Relaxed structures from a DFT study of C2H4 adsorbed on Ru(0001)

They can include metastable forms and reference structures, such as a clean host or a free molecule. Learned potentials proposed many of the starting structures, and made any amorphous part.

A slab (C2H4Ru64), relaxed in rev-vdW-DF2 with the first 32 atoms held:
70
Lattice="10.8425 0 0 -5.4212 9.3898 0 0 0 22.5" pbc="T T F"
Ru 0 1.565 6
Ru 2.711 1.565 6
Ru 5.421 1.565 6
Ru 8.132 1.565 6
Ru -1.355 3.912 6
Ru 1.355 3.912 6
Ru 4.066 3.912 6
Ru 6.777 3.912 6
Ru -2.711 6.26 6
Ru 0 6.26 6
Ru 2.711 6.26 6
Ru 5.421 6.26 6
Ru -4.066 8.607 6
Ru -1.355 8.607 6
Ru 1.355 8.607 6
Ru 4.066 8.607 6
Ru 1.355 0.783 8.138
Ru 4.066 0.783 8.138
Ru 6.777 0.783 8.138
Ru 9.487 0.783 8.138
Ru 0 3.13 8.138
Ru 2.711 3.13 8.138
Ru 5.421 3.13 8.138
Ru 8.132 3.13 8.138
Ru -1.355 5.477 8.138
Ru 1.355 5.477 8.138
Ru 4.066 5.477 8.138
Ru 6.777 5.477 8.138
Ru -2.711 7.825 8.138
Ru 0 7.825 8.138
Ru 2.711 7.825 8.138
Ru 5.421 7.825 8.138
Ru -0.001 6.261 10.227
Ru 0.009 1.56 10.27
Ru 2.724 1.559 10.278
Ru 5.43 1.561 10.266
Ru 8.14 1.561 10.273
Ru -1.348 3.912 10.273
Ru 1.366 3.916 10.273
Ru 4.076 3.907 10.265
Ru 6.784 3.906 10.266
Ru 2.713 6.249 10.273
Ru -2.707 6.252 10.273
Ru 5.433 6.252 10.278
Ru -4.057 8.602 10.271
Ru -1.347 8.609 10.273
Ru 1.359 8.602 10.273
Ru 4.075 8.602 10.27
Ru 1.365 0.784 12.329
Ru 4.075 0.78 12.332
Ru 6.786 0.785 12.329
Ru 9.489 0.782 12.332
Ru 0.005 3.082 12.322
Ru 2.723 3.109 12.328
Ru 5.427 3.127 12.334
Ru 8.134 3.121 12.329
Ru 4.09 5.477 12.328
Ru 6.784 5.471 12.331
Ru -2.734 7.839 12.325
Ru 2.755 7.845 12.322
Ru 5.426 7.816 12.329
Ru -1.367 5.46 12.359
Ru 1.376 5.466 12.411
Ru 0.008 7.844 12.358
C 0.087 6.214 14.049
H -0.9 5.714 14.327
H 0.021 7.32 14.323
C 1.271 5.537 14.556
H 1.139 4.556 15.019
H 2.053 6.15 15.013

A slab (C2H4Ru64), relaxed in rev-vdW-DF2 with the first 32 atoms held:
70
Lattice="10.8425 0 0 -5.4212 9.3898 0 0 0 22.5" pbc="T T F"
Ru 0 1.565 6
Ru 2.711 1.565 6
Ru 5.421 1.565 6
Ru 8.132 1.565 6
Ru -1.355 3.912 6
Ru 1.355 3.912 6
Ru 4.066 3.912 6
Ru 6.777 3.912 6
Ru -2.711 6.26 6
Ru 0 6.26 6
Ru 2.711 6.26 6
Ru 5.421 6.26 6
Ru -4.066 8.607 6
Ru -1.355 8.607 6
Ru 1.355 8.607 6
Ru 4.066 8.607 6
Ru 1.355 0.783 8.138
Ru 4.066 0.783 8.138
Ru 6.777 0.783 8.138
Ru 9.487 0.783 8.138
Ru 0 3.13 8.138
Ru 2.711 3.13 8.138
Ru 5.421 3.13 8.138
Ru 8.132 3.13 8.138
Ru -1.355 5.477 8.138
Ru 1.355 5.477 8.138
Ru 4.066 5.477 8.138
Ru 6.777 5.477 8.138
Ru -2.711 7.825 8.138
Ru 0 7.825 8.138
Ru 2.711 7.825 8.138
Ru 5.421 7.825 8.138
Ru 0 1.561 10.268
Ru 2.724 1.557 10.274
Ru 5.429 1.559 10.254
Ru 8.14 1.558 10.273
Ru -1.343 3.906 10.274
Ru 1.358 3.914 10.268
Ru 4.076 3.911 10.267
Ru 6.783 3.909 10.276
Ru -2.704 6.256 10.277
Ru 0.01 6.256 10.273
Ru 2.718 6.255 10.264
Ru 5.426 6.257 10.27
Ru -4.059 8.6 10.267
Ru -1.347 8.604 10.254
Ru 1.357 8.606 10.264
Ru 4.073 8.603 10.264
Ru 6.785 0.774 12.325
Ru 9.472 0.78 12.329
Ru -0.016 3.139 12.329
Ru 5.452 3.139 12.319
Ru 8.146 3.127 12.332
Ru -1.346 5.466 12.332
Ru 1.35 5.492 12.329
Ru 4.073 5.498 12.326
Ru 6.779 5.476 12.329
Ru -2.704 7.793 12.319
Ru 0.012 7.821 12.325
Ru 2.71 7.825 12.331
Ru 5.407 7.808 12.326
Ru 1.339 0.752 12.361
Ru 4.019 0.81 12.43
Ru 2.729 3.159 12.361
C 2.771 0.691 14.228
C 3.498 1.95 14.228
H 1.634 0.81 14.312
H 2.824 2.875 14.312
H 4.361 2.095 14.886
H -2.343 9.261 14.885

A slab (C2H4Ru64), relaxed in rev-vdW-DF2 with the first 32 atoms held:
70
Lattice="10.8425 0 0 -5.4212 9.3898 0 0 0 22.5" pbc="T T F"
Ru 0 1.565 6
Ru 2.711 1.565 6
Ru 5.421 1.565 6
Ru 8.132 1.565 6
Ru -1.355 3.912 6
Ru 1.355 3.912 6
Ru 4.066 3.912 6
Ru 6.777 3.912 6
Ru -2.711 6.26 6
Ru 0 6.26 6
Ru 2.711 6.26 6
Ru 5.421 6.26 6
Ru -4.066 8.607 6
Ru -1.355 8.607 6
Ru 1.355 8.607 6
Ru 4.066 8.607 6
Ru 1.355 0.783 8.138
Ru 4.066 0.783 8.138
Ru 6.777 0.783 8.138
Ru 9.487 0.783 8.138
Ru 0 3.13 8.138
Ru 2.711 3.13 8.138
Ru 5.421 3.13 8.138
Ru 8.132 3.13 8.138
Ru -1.355 5.477 8.138
Ru 1.355 5.477 8.138
Ru 4.066 5.477 8.138
Ru 6.777 5.477 8.138
Ru -2.711 7.825 8.138
Ru 0 7.825 8.138
Ru 2.711 7.825 8.138
Ru 5.421 7.825 8.138
Ru 0.009 1.562 10.274
Ru 2.719 1.561 10.27
Ru 5.427 1.553 10.263
Ru 8.134 1.563 10.278
Ru -1.349 3.902 10.277
Ru 1.363 3.909 10.269
Ru 4.075 3.909 10.268
Ru 6.785 3.91 10.267
Ru -2.709 6.253 10.264
Ru 0.006 6.254 10.258
Ru 2.71 6.258 10.264
Ru 5.431 6.256 10.268
Ru -4.065 8.606 10.276
Ru -1.352 8.604 10.258
Ru 1.361 8.604 10.264
Ru 4.074 8.598 10.279
Ru 1.356 0.791 12.331
Ru 4.063 0.823 12.323
Ru 6.789 0.789 12.329
Ru 9.49 0.779 12.334
Ru 0.012 3.12 12.331
Ru 2.715 3.13 12.332
Ru 5.423 3.126 12.329
Ru 8.131 3.128 12.332
Ru 1.389 5.45 12.322
Ru 4.066 5.477 12.329
Ru 6.747 5.456 12.331
Ru 2.726 7.827 12.328
Ru 5.424 7.82 12.332
Ru -1.359 5.456 12.353
Ru -2.726 7.825 12.354
Ru 0.002 7.819 12.409
C -1.26 7.099 14.097
H -1.319 6.003 14.372
H -2.238 7.604 14.37
C -0.064 7.785 14.557
H 0.73 7.181 15.004
H -0.181 8.777 15.001

A slab (C2H4Ru64), relaxed in rev-vdW-DF2 with the first 32 atoms held:
70
Lattice="10.8425 0 0 -5.4212 9.3898 0 0 0 22.5" pbc="T T F"
Ru 0 1.565 6
Ru 2.711 1.565 6
Ru 5.421 1.565 6
Ru 8.132 1.565 6
Ru -1.355 3.912 6
Ru 1.355 3.912 6
Ru 4.066 3.912 6
Ru 6.777 3.912 6
Ru -2.711 6.26 6
Ru 0 6.26 6
Ru 2.711 6.26 6
Ru 5.421 6.26 6
Ru -4.066 8.607 6
Ru -1.355 8.607 6
Ru 1.355 8.607 6
Ru 4.066 8.607 6
Ru 1.355 0.783 8.138
Ru 4.066 0.783 8.138
Ru 6.777 0.783 8.138
Ru 9.487 0.783 8.138
Ru 0 3.13 8.138
Ru 2.711 3.13 8.138
Ru 5.421 3.13 8.138
Ru 8.132 3.13 8.138
Ru -1.355 5.477 8.138
Ru 1.355 5.477 8.138
Ru 4.066 5.477 8.138
Ru 6.777 5.477 8.138
Ru -2.711 7.825 8.138
Ru 0 7.825 8.138
Ru 2.711 7.825 8.138
Ru 5.421 7.825 8.138
Ru 0.001 1.563 10.275
Ru 2.715 1.562 10.259
Ru 5.426 1.562 10.265
Ru 8.14 1.556 10.279
Ru -1.347 3.909 10.274
Ru 1.364 3.909 10.27
Ru 4.072 3.901 10.263
Ru 6.779 3.911 10.278
Ru -2.704 6.249 10.276
Ru 0.007 6.257 10.269
Ru 2.719 6.256 10.268
Ru 5.43 6.258 10.267
Ru -4.065 8.6 10.264
Ru -1.349 8.601 10.257
Ru 1.355 8.605 10.263
Ru 4.076 8.604 10.269
Ru 6.791 0.784 12.328
Ru 9.489 0.778 12.332
Ru 0 3.138 12.33
Ru 5.434 3.137 12.329
Ru 8.135 3.127 12.334
Ru 2.707 3.17 12.323
Ru -1.343 5.467 12.331
Ru 1.36 5.477 12.332
Ru 4.067 5.473 12.329
Ru 6.775 5.476 12.331
Ru 0.033 7.798 12.322
Ru 2.711 7.825 12.329
Ru 5.391 7.803 12.331
Ru 1.341 0.782 12.354
Ru 4.068 0.778 12.408
Ru -2.715 7.804 12.352
C 2.8 0.056 14.092
H 1.821 0.558 14.366
H -2.677 8.348 14.368
C 3.994 0.744 14.556
H 4.788 0.141 15.007
H 3.873 1.735 15.001
